Relaxed structures: P63/mmc Nb2GaC(0001) on Im-3m W(110)

5 cells of Nb2GaC(0001) on 6 of W(110), with [1-100] along [1-1-1]; the film is strained by +1.1% and −1.0% in the plane and +0.0% along its normal. The learned potential PET-MAD placed the film on the substrate, for up to three pairs of terminations. DFT then relaxed up to 6 Å on each side of the interface, with the rest of the substrate held and the rest of the film rigid, and the same atoms of each slab alone.

The interface (10 C, 10 Ga, 20 Nb and 36 W atoms), relaxed in r2SCAN+rVV10:
76
Lattice="5.4713 0 0 -2.7356 7.7376 0 0 0 38.4" pbc="T T F"
W 0.913 1.292 6.766
W 3.648 1.292 6.766
W 0.001 3.872 6.766
W 2.737 3.872 6.766
W -0.911 6.451 6.766
W 1.825 6.451 6.766
W 0.001 0.001 8.917
W 2.737 0.001 8.917
W -0.911 2.58 8.917
W 1.825 2.58 8.917
W -1.823 5.16 8.917
W 0.913 5.16 8.917
W 0.912 1.29 11.145
W 3.648 1.29 11.145
W 0 3.869 11.145
W 2.736 3.869 11.145
W -0.912 6.448 11.145
W 1.824 6.448 11.145
W 0.001 0.001 13.377
W 2.735 0.004 13.378
W -0.912 2.583 13.382
W 1.824 2.582 13.372
W -1.824 5.161 13.37
W 0.912 5.159 13.382
W 0.903 1.302 15.614
W 3.637 1.3 15.603
W -0.003 3.874 15.604
W 2.737 3.87 15.621
W -0.909 6.446 15.608
W 1.838 6.445 15.603
W 0.01 0.078 17.82
W 0.98 5.162 17.837
W -0.017 7.675 17.799
W 1.788 2.578 17.858
W 4.487 2.588 17.868
W -1.791 5.178 17.865
Nb 2.817 0.793 20.301
Nb 0.087 2.201 20.349
Nb 2.757 3.793 20.265
Nb -0.048 5.337 20.32
Nb 2.732 6.804 20.296
C -0.878 3.754 21.541
C -0.897 6.912 21.514
C 4.604 0.673 21.556
C 1.874 2.256 21.59
C 1.812 5.319 21.556
Nb 0.944 0.677 22.778
Nb 3.677 2.24 22.789
Nb 0.935 3.793 22.79
Nb -1.808 5.326 22.774
Nb 0.924 6.884 22.777
Ga 2.743 0.688 24.947
Ga 0.007 2.236 24.947
Ga 2.743 3.783 24.947
Ga 0.007 5.331 24.947
Ga 2.743 6.879 24.947
Nb 0.928 0.689 27.108
Nb 3.664 2.236 27.108
Nb 0.928 3.784 27.108
Nb -1.807 5.331 27.108
Nb 0.928 6.879 27.108
C 4.579 0.688 28.334
C 1.843 2.236 28.334
C -0.892 3.783 28.334
C 1.843 5.331 28.334
C -0.892 6.878 28.334
Nb 2.761 0.688 29.558
Nb 0.026 2.236 29.558
Nb 2.761 3.783 29.558
Nb 0.026 5.331 29.558
Nb 2.761 6.879 29.558
Ga 0.956 0.687 31.659
Ga 3.692 2.235 31.659
Ga 0.956 3.782 31.659
Ga -1.78 5.33 31.659
Ga 0.956 6.877 31.659

The strained slab of P63/mmc Nb2GaC(0001) alone (10 C, 10 Ga and 20 Nb atoms), relaxed in r2SCAN+rVV10:
40
Lattice="5.4713 0 0 -2.7356 7.7376 0 0 0 25.6" pbc="T T F"
Nb 2.758 0.714 7.145
Nb 0.023 2.262 7.145
Nb 2.758 3.809 7.145
Nb 0.023 5.357 7.145
Nb 2.758 6.904 7.145
C 4.577 0.717 8.29
C 1.842 2.265 8.29
C -0.894 3.812 8.29
C 1.842 5.359 8.29
C -0.894 6.907 8.29
Nb 0.928 0.721 9.532
Nb 3.664 2.268 9.532
Nb 0.928 3.816 9.532
Nb -1.807 5.364 9.532
Nb 0.928 6.911 9.532
Ga 2.737 0.714 11.712
Ga 0.001 2.261 11.712
Ga 2.737 3.809 11.712
Ga 0.001 5.356 11.712
Ga 2.737 6.904 11.712
Nb 0.922 0.714 13.874
Nb 3.658 2.262 13.874
Nb 0.922 3.809 13.874
Nb -1.814 5.357 13.874
Nb 0.922 6.904 13.874
C 4.573 0.714 15.098
C 1.837 2.261 15.098
C -0.899 3.809 15.098
C 1.837 5.356 15.098
C -0.899 6.904 15.098
Nb 2.755 0.714 16.323
Nb 0.019 2.261 16.323
Nb 2.755 3.809 16.323
Nb 0.019 5.357 16.323
Nb 2.755 6.904 16.323
Ga 0.95 0.713 18.424
Ga 3.685 2.26 18.424
Ga 0.95 3.808 18.424
Ga -1.786 5.355 18.424
Ga 0.95 6.903 18.424
